Relaxed structures: R-3 ZnPdF6(01-12) on P63mc ZnO(10-10)

2 cells of ZnPdF6(01-12) on 3 of ZnO(10-10), with [01-1-1] along [0001]; the film is strained by −0.3% and −2.7% in the plane and +0.9% along its normal. The learned potential PET-MAD placed the film on the substrate, for up to three pairs of terminations. DFT then relaxed up to 6 Å on each side of the interface, with the rest of the substrate held and the rest of the film rigid, and the same atoms of each slab alone.

The interface (72 F, 48 O, 12 Pd and 60 Zn atoms), relaxed in r2SCAN+rVV10:
192
Lattice="0 5.2019 0 -9.6961 0 0 0 0 57.6" pbc="T T F"
O -8.083 3.217 6.981
O -4.851 3.217 6.981
O -1.619 3.217 6.981
Zn -8.087 5.027 7.305
Zn -4.855 5.027 7.305
Zn -1.623 5.027 7.305
Zn -6.467 2.608 7.783
Zn -3.235 2.608 7.783
Zn -0.003 2.608 7.783
O -6.471 0.644 7.91
O -3.239 0.644 7.91
O -0.007 0.644 7.91
O -6.465 3.235 9.739
O -3.233 3.235 9.739
O -0.001 3.235 9.739
Zn -6.465 5.194 9.812
Zn -3.233 5.194 9.812
Zn -0.001 5.194 9.812
O -8.081 0.644 10.689
O -4.849 0.644 10.689
O -1.617 0.644 10.689
Zn -8.081 2.624 10.657
Zn -4.849 2.624 10.657
Zn -1.617 2.624 10.657
Zn -8.08 0.002 12.543
Zn -4.848 0.002 12.543
Zn -1.616 0.002 12.543
O -8.08 3.228 12.543
O -4.848 3.228 12.543
O -1.616 3.228 12.543
O -6.464 0.627 13.476
O -3.232 0.627 13.476
O 0 0.627 13.476
Zn -6.464 2.603 13.476
Zn -3.232 2.603 13.476
Zn 0 2.603 13.476
Zn -6.464 0.002 15.342
Zn -3.232 0.002 15.342
Zn 0 0.002 15.342
O -6.464 3.228 15.342
O -3.232 3.228 15.342
O 0 3.228 15.342
O -8.08 0.627 16.275
O -4.848 0.627 16.275
O -1.616 0.627 16.275
Zn -8.08 2.603 16.275
Zn -4.848 2.603 16.275
Zn -1.616 2.603 16.275
Zn -8.08 0.002 18.141
Zn -4.848 0.002 18.141
Zn -1.616 0.002 18.141
O -8.08 3.228 18.141
O -4.848 3.228 18.141
O -1.616 3.228 18.141
O -6.464 0.627 19.074
O -3.232 0.627 19.074
O 0 0.627 19.074
Zn -6.464 2.603 19.074
Zn -3.232 2.603 19.074
Zn 0 2.603 19.074
Zn -6.464 0.002 20.94
Zn -3.232 0.002 20.94
Zn 0 0.002 20.94
O -6.464 3.228 20.94
O -3.232 3.228 20.94
O 0 3.228 20.94
O -8.08 0.627 21.873
O -4.848 0.627 21.873
O -1.616 0.627 21.873
Zn -8.08 2.603 21.873
Zn -4.848 2.603 21.873
Zn -1.616 2.603 21.873
O -8.089 3.254 23.726
O -4.835 3.255 23.711
O -1.627 3.252 23.734
Zn -8.087 0.032 23.761
Zn -4.828 0.026 23.759
Zn -1.642 0.032 23.767
O -6.453 0.653 24.642
O -0.015 0.661 24.65
Zn -6.456 2.612 24.598
Zn -0.006 2.625 24.648
O -3.241 0.652 24.718
Zn -3.242 2.618 24.657
O -6.415 3.307 26.432
O -3.282 3.308 26.511
O -0.002 3.315 26.52
Zn -6.454 0.063 26.582
Zn -0.017 0.083 26.597
Zn -3.253 0.069 26.699
O -8.075 0.735 27.292
Zn -8.057 2.603 27.254
Zn -4.867 2.566 27.33
Zn -1.631 2.582 27.27
O -1.609 0.724 27.424
O -4.892 0.702 27.493
F -7.079 3.327 28.893
F -2.04 3.52 28.965
F -4.485 2.637 29.815
F -8.684 0.012 30.008
F -3.737 0.069 30.028
F -9.377 2.593 29.987
Pd -7.804 3.597 30.64
Zn -5.266 1.05 30.72
Pd -2.93 3.622 30.652
Zn -0.47 1 30.8
F -6.194 4.58 31.131
F -6.94 1.941 31.177
F -2.138 1.933 31.19
F -1.361 4.563 31.327
F -3.741 3.823 32.403
F -8.527 3.876 32.412
F -9.391 1.277 32.588
F -4.565 1.253 32.563
F -6.928 0.582 33.696
F -2.086 0.587 33.711
F -6.142 3.148 33.713
F -1.294 3.15 33.724
Pd -5.36 1.502 34.3
Pd -0.512 1.504 34.31
Zn -7.79 4.103 34.284
Zn -2.953 4.1 34.267
F -8.636 2.417 34.887
F -3.788 2.417 34.887
F -9.433 5.058 34.872
F -4.585 5.058 34.872
F -6.114 1.738 36.047
F -1.266 1.738 36.047
F -7.036 4.317 36.159
F -2.188 4.317 36.159
F -8.571 0.999 37.331
F -3.723 0.999 37.331
F -9.361 3.639 37.318
F -4.513 3.639 37.318
Zn -5.364 1.953 37.914
Zn -0.516 1.953 37.914
Pd -7.788 4.554 37.912
Pd -2.941 4.554 37.912
F -6.212 0.264 38.505
F -1.364 0.264 38.505
F -7.009 2.905 38.491
F -2.161 2.905 38.491
F -8.538 4.787 39.666
F -3.69 4.787 39.666
F -9.46 2.165 39.778
F -4.612 2.165 39.778
F -6.937 1.486 40.936
F -2.089 1.486 40.936
F -6.147 4.048 40.949
F -1.298 4.048 40.949
Pd -5.364 2.401 41.53
Pd -0.516 2.401 41.53
Zn -7.788 5.002 41.533
Zn -2.94 5.002 41.533
F -9.433 0.752 42.109
F -4.585 0.752 42.109
F -8.636 3.313 42.123
F -3.788 3.313 42.123
F -6.114 2.634 43.284
F -1.266 2.634 43.284
F -7.036 0.012 43.396
F -2.188 0.012 43.396
F -8.571 1.895 44.567
F -3.723 1.895 44.567
F -9.361 4.535 44.554
F -4.513 4.535 44.554
Pd -7.793 0.249 45.138
Pd -2.945 0.249 45.138
Zn -5.349 2.854 45.193
Zn -0.501 2.854 45.193
F -7.01 3.806 45.739
F -2.162 3.806 45.739
F -6.233 1.175 45.762
F -1.385 1.175 45.762
F -8.616 0.491 46.856
F -3.767 0.491 46.856
F -9.46 3.079 47.061
F -4.612 3.079 47.061
F -6.937 2.374 48.298
F -2.089 2.374 48.298
F -6.182 4.988 48.285
F -1.334 4.988 48.285
Zn -7.886 0.706 48.658
Zn -3.038 0.706 48.658
Pd -5.374 3.34 48.861
Pd -0.526 3.34 48.861
F -8.664 4.309 49.447
F -3.816 4.309 49.447
F -9.383 1.71 49.454
F -4.535 1.71 49.454
F -6.116 3.571 50.551
F -1.268 3.571 50.551

The strained slab of R-3 ZnPdF6(01-12) alone (72 F, 12 Pd and 12 Zn atoms), relaxed in r2SCAN+rVV10:
96
Lattice="0 5.2019 0 -9.6961 0 0 0 0 35.84" pbc="T T F"
F -7.044 3.394 7.096
F -2.197 3.394 7.097
F -8.609 0.069 8.197
F -3.762 0.069 8.198
F -9.34 2.678 8.221
F -4.493 2.679 8.222
Pd -7.774 3.64 8.79
Pd -2.926 3.64 8.791
Zn -5.261 1.066 8.993
Zn -0.413 1.066 8.993
F -6.202 4.599 9.338
F -1.355 4.6 9.339
F -6.961 1.993 9.357
F -2.114 1.993 9.357
F -8.516 3.91 10.591
F -3.669 3.911 10.591
F -9.375 1.294 10.791
F -4.527 1.294 10.791
F -6.903 0.613 11.89
F -2.055 0.613 11.89
F -6.122 3.176 11.914
F -1.274 3.176 11.914
Pd -5.343 1.532 12.509
Pd -0.495 1.532 12.508
Zn -7.785 4.129 12.45
Zn -2.937 4.129 12.45
F -8.621 2.445 13.086
F -3.773 2.445 13.086
F -9.418 5.086 13.072
F -4.57 5.086 13.072
F -6.099 1.766 14.247
F -1.251 1.766 14.247
F -7.021 4.346 14.358
F -2.172 4.346 14.358
F -8.555 1.028 15.53
F -3.707 1.028 15.53
F -9.346 3.668 15.517
F -4.498 3.668 15.517
Zn -5.349 1.981 16.114
Zn -0.501 1.981 16.114
Pd -7.773 4.582 16.111
Pd -2.925 4.582 16.111
F -6.197 0.292 16.704
F -1.349 0.292 16.704
F -6.994 2.933 16.69
F -2.146 2.933 16.69
F -8.523 4.815 17.865
F -3.675 4.815 17.865
F -9.445 2.193 17.977
F -4.596 2.193 17.977
F -6.922 1.515 19.135
F -2.074 1.515 19.135
F -6.131 4.077 19.148
F -1.283 4.077 19.148
Pd -5.349 2.429 19.73
Pd -0.501 2.429 19.73
Zn -7.773 5.03 19.732
Zn -2.925 5.03 19.732
F -9.418 0.78 20.308
F -4.57 0.78 20.308
F -8.621 3.341 20.322
F -3.773 3.341 20.322
F -6.099 2.663 21.483
F -1.251 2.663 21.483
F -7.021 0.04 21.595
F -2.172 0.04 21.595
F -8.555 1.924 22.767
F -3.707 1.924 22.767
F -9.346 4.564 22.753
F -4.498 4.564 22.753
Pd -7.778 0.277 23.337
Pd -2.93 0.277 23.337
Zn -5.334 2.883 23.392
Zn -0.486 2.883 23.392
F -6.994 3.835 23.938
F -2.146 3.835 23.938
F -6.217 1.203 23.962
F -1.369 1.203 23.962
F -8.6 0.519 25.056
F -3.752 0.519 25.056
F -9.445 3.107 25.26
F -4.597 3.107 25.26
F -6.922 2.402 26.497
F -2.074 2.402 26.497
F -6.167 5.016 26.484
F -1.319 5.016 26.484
Zn -7.87 0.735 26.858
Zn -3.022 0.735 26.858
Pd -5.359 3.369 27.061
Pd -0.511 3.369 27.061
F -8.649 4.337 27.647
F -3.801 4.337 27.647
F -9.368 1.739 27.653
F -4.52 1.739 27.653
F -6.101 3.599 28.75
F -1.253 3.599 28.75
